Relaxed structures: RbTlS5

One point defect at a time was put into RbTlS5: S vacancy (site 1 of 3); Tl vacancy. The perfect cell has 28 atoms. Its lattice was held, and the atoms relaxed.

RbTlS5 (Cm), relaxed in HSE06:
{"group": "Cm", "cell": {"a": 11.021, "b": 8.989, "c": 4.69, "beta": 105.32}, "sites": [["Rb", "2a", 0.0022, 0, 0.995], ["S", "2a", 0.2899, 0, 0.7501], ["S", "4b", 0.2879, 0.1868, 0.4949], ["S", "4b", 0.4684, 0.2317, 0.4831], ["Tl", "2a", 0.0748, 0.5, 0.1657]]}

RbTlS5 (Cm), relaxed in PBEsol:
{"group": "Cm", "cell": {"a": 10.159, "b": 8.94, "c": 4.358, "beta": 108.04}, "sites": [["Rb", "2a", 0.4798, 0.5, 0.98], ["S", "2a", 0.283, 0, 0.7778], ["S", "4b", 0.2807, 0.1884, 0.4962], ["S", "4b", 0.4805, 0.2211, 0.4902], ["Tl", "2a", 0.0943, 0.5, 0.1361]]}

RbTlS5 (Cm), relaxed in r2SCAN+D3(BJ)-ATM:
{"group": "Cm", "cell": {"a": 10.362, "b": 9.011, "c": 4.381, "beta": 108.49}, "sites": [["Rb", "2a", 0.4807, 0.5, 0.9852], ["S", "2a", 0.2823, 0, 0.7682], ["S", "4b", 0.2823, 0.1869, 0.4913], ["S", "4b", 0.4784, 0.2213, 0.4944], ["Tl", "2a", 0.0953, 0.5, 0.1421]]}

A neutral S vacancy (site 1 of 3) in RbTlS5 (Cm), 28-atom cell, relaxed in HSE06:
27
Lattice="0 -8.9892 0 2.9816 4.4946 9.0636 -11.021 0 -0.0622" pbc="T T T"
Rb -10.709 -0.095 0.018
Tl -10.299 -4.49 0.676
Tl -5.31 -0.349 0.991
S -7.797 -1.695 1.983
S -2.869 -6.301 2.129
S -2.935 -2.943 2.133
S -0.942 -2.489 2.15
S -6.489 -6.946 2.17
S -0.849 -6.623 2.15
S -8.479 -7.453 2.271
S -8.559 -0.258 3.248
S -3.25 -4.628 3.274
Rb -6.791 -4.403 4.373
Rb -1.032 -0.047 4.439
Tl -0.586 -4.65 5.217
Tl -6.173 0.038 5.209
S -4.123 -2.84 6.492
S -2.115 -2.471 6.502
S -7.667 2.104 6.629
S -4.177 2.775 6.606
S -7.609 -2.119 6.726
S 1.367 1.617 6.657
S -2.189 2.299 6.692
S 1.401 -1.747 6.791
S -4.488 -4.485 7.678
S 1.076 -0.026 7.865
Rb -2.3 -0.245 8.908

A neutral S vacancy (site 1 of 3) in RbTlS5 (Cm), 28-atom cell, relaxed in PBEsol:
27
Lattice="0 -8.9399 0 2.5409 4.47 8.2396 -10.1568 0 0.1968" pbc="T T T"
Tl -9.256 -4.45 0.758
Tl -4.662 -0.298 0.913
S -7.206 -1.736 1.859
S -0.733 -6.505 2.041
S -2.776 -6.251 2.045
S -0.753 -2.547 2.028
S -5.944 -6.969 2.131
S -2.78 -2.878 2.075
S -7.949 -7.443 2.211
S -3.157 -4.573 3.221
S -8.014 -0.34 3.155
Rb -6.519 -4.418 4.127
Rb -1.267 -0.063 4.063
Tl -0.417 -4.577 4.737
Tl -5.595 0.025 4.816
S -4.014 -2.804 6.057
S -1.98 -2.536 6.136
S 1.049 1.591 6.076
S -4.057 2.753 6.133
S 1.053 -1.766 6.2
S -2.03 2.406 6.214
S -7.081 1.968 6.328
S -7.062 -2.034 6.356
S -4.454 -4.464 7.24
S 0.701 -0.05 7.309
Rb -2.62 -0.117 8.21
Rb 2.499 4.397 8.205

A neutral S vacancy (site 1 of 3) in RbTlS5 (Cm), 28-atom cell, relaxed in r2SCAN:
27
Lattice="0 -9.0296 0 2.6847 4.5148 8.5379 -10.5729 0 0.155" pbc="T T T"
Rb -10.495 -0.104 0.161
Tl -9.74 -4.532 0.787
Tl -4.884 -0.236 0.926
S -7.389 -1.776 1.945
S -0.833 -6.615 2.082
S -2.861 -6.307 2.078
S -2.879 -2.918 2.117
S -0.86 -2.555 2.088
S -8.22 -7.571 2.24
S -6.24 -7.007 2.182
S -3.244 -4.625 3.241
S -8.273 -0.373 3.184
Rb -1.197 -0.068 4.24
Rb -6.669 -4.439 4.281
Tl -0.513 -4.604 4.929
Tl -5.88 0.01 4.978
S -4.121 -2.835 6.284
S 1.149 1.61 6.282
S -4.173 2.794 6.324
S -2.098 -2.522 6.363
S 1.157 -1.765 6.421
S -2.161 2.402 6.379
S -7.41 2.013 6.46
S -7.388 -2.078 6.555
S -4.551 -4.515 7.431
S 0.796 -0.034 7.502
Rb -2.63 -0.08 8.534

A neutral S vacancy (site 1 of 3) in RbTlS5 (Cm), 28-atom cell, relaxed in r2SCAN+D3(BJ)-ATM:
27
Lattice="0 -9.0114 0 2.5763 4.5057 8.2575 -10.3596 0 0.2185" pbc="T T T"
Tl -9.469 -4.52 0.817
Tl -4.612 -0.131 0.845
S -7.094 -1.824 1.936
S -2.842 -6.265 2.037
S -0.83 -2.555 2.039
S -8.082 -7.628 2.138
S -6.121 -7.013 2.145
S -0.815 -6.579 2.069
S -2.854 -2.879 2.071
S -8.109 -0.446 3.097
S -3.236 -4.583 3.194
Rb -1.311 -0.087 4.124
Rb -6.624 -4.453 4.195
Tl -0.457 -4.572 4.778
Tl -5.712 -0.008 4.811
S 1.079 1.592 6.057
S -4.133 2.785 6.141
S -4.109 -2.844 6.157
S 1.069 -1.757 6.198
S -2.114 2.439 6.218
S -2.084 -2.549 6.284
S -7.262 1.964 6.341
S -7.26 -2.043 6.418
S -4.551 -4.537 7.28
S 0.687 -0.034 7.285
Rb 2.466 4.423 8.199
Rb -2.762 -0.004 8.307

A neutral Tl vacancy in RbTlS5 (Cm), 28-atom cell, spin-polarized, relaxed in HSE06:
27
Lattice="0 -8.9892 0 2.9816 4.4946 9.0636 -11.021 0 -0.0622" pbc="T T T"
Tl -10.387 -4.495 0.592
S -0.922 -6.568 2.076
S -2.926 -6.171 2.132
S -2.926 -2.819 2.132
S -0.922 -2.422 2.076
S -8.457 -7.416 2.317
S -8.457 -1.574 2.317
S -6.492 -7.13 2.35
S -6.492 -1.859 2.35
S -3.22 -4.495 3.294
S -8.903 0 3.587
Rb -1.658 0 4.236
Rb -6.557 -4.495 4.593
Tl -6.072 0 5.324
Tl -0.734 -4.495 5.422
S -2.315 -2.308 6.562
S -2.315 2.308 6.562
S -7.715 -2.078 6.65
S 1.296 -1.681 6.735
S 1.296 1.681 6.735
S -7.715 2.078 6.65
S -4.282 -2.819 6.795
S -4.282 2.819 6.795
S 0.996 0 7.883
S -4.418 -4.495 7.981
Rb 2.931 -4.495 8.951
Rb -2.409 0 8.995

A neutral Tl vacancy in RbTlS5 (Cm), 28-atom cell, spin-polarized, relaxed in PBEsol:
27
Lattice="0 -8.9399 0 2.5409 4.47 8.2396 -10.1568 0 0.1968" pbc="T T T"
Tl -9.364 -4.47 0.744
S -0.797 -6.448 1.989
S -2.828 -6.146 2.023
S -2.828 -2.793 2.023
S -0.797 -2.491 1.989
S -7.948 -7.343 2.303
S -5.954 -7.103 2.275
S -5.954 -1.837 2.275
S -7.948 -1.597 2.303
S -3.186 -4.47 3.198
S -8.366 0 3.588
Rb -1.638 0 3.922
Rb -6.453 -4.47 4.264
Tl -0.544 -4.47 4.826
Tl -5.503 0 4.918
S -2.105 -2.387 6.075
S -2.105 2.387 6.075
S -4.109 -2.8 6.245
S 0.981 -1.689 6.181
S 0.981 1.689 6.181
S -4.109 2.8 6.245
S -7.136 -1.977 6.341
S -7.136 1.977 6.341
S 0.635 0 7.342
S -4.34 -4.47 7.453
Rb 2.317 -4.47 8.106
Rb -2.694 0 8.256

A neutral Tl vacancy in RbTlS5 (Cm), 28-atom cell, spin-polarized, relaxed in r2SCAN:
27
Lattice="0 -9.0296 0 2.6847 4.5148 8.5379 -10.5729 0 0.155" pbc="T T T"
Tl -9.832 -4.515 0.754
S -0.866 -6.539 2.047
S -0.866 -2.49 2.047
S -2.888 -6.205 2.077
S -2.888 -2.824 2.077
S -8.207 -7.427 2.308
S -6.233 -7.14 2.317
S -6.233 -1.889 2.317
S -8.207 -1.603 2.308
S -3.247 -4.515 3.231
S -8.644 0 3.576
Rb -1.613 0 4.104
Rb -6.559 -4.515 4.445
Tl -0.643 -4.515 5.054
Tl -5.792 0 5.121
S -2.239 -2.393 6.301
S -2.239 2.393 6.301
S 1.065 -1.692 6.384
S 1.065 1.692 6.384
S -4.232 -2.831 6.48
S -7.482 -2.03 6.494
S -7.482 2.03 6.494
S -4.232 2.831 6.48
S 0.73 0 7.536
S -4.462 -4.515 7.667
Rb 2.492 -4.515 8.421
Rb -2.667 0 8.571

A neutral Tl vacancy in RbTlS5 (Cm), 28-atom cell, spin-polarized, relaxed in r2SCAN+D3(BJ)-ATM:
27
Lattice="0 -9.0114 0 2.5763 4.5057 8.2575 -10.3596 0 0.2185" pbc="T T T"
Tl -9.566 -4.506 0.808
S -0.846 -6.505 2.028
S -2.87 -6.191 2.031
S -2.87 -2.82 2.031
S -0.846 -2.506 2.028
S -8.063 -7.411 2.251
S -6.083 -7.149 2.272
S -6.083 -1.862 2.272
S -8.063 -1.601 2.251
S -3.249 -4.506 3.184
S -8.515 0 3.513
Rb -1.638 0 4.016
Rb -6.568 -4.506 4.308
Tl -0.565 -4.506 4.882
Tl -5.624 0 4.983
S -2.17 -2.437 6.186
S 1.007 -1.684 6.157
S 1.007 1.684 6.157
S -2.17 2.437 6.186
S -4.176 -2.833 6.263
S -4.176 2.833 6.263
S -7.324 -2.002 6.384
S -7.324 2.002 6.384
S 0.635 0 7.307
S -4.489 -4.506 7.441
Rb 2.252 -4.506 8.129
Rb -2.755 0 8.322
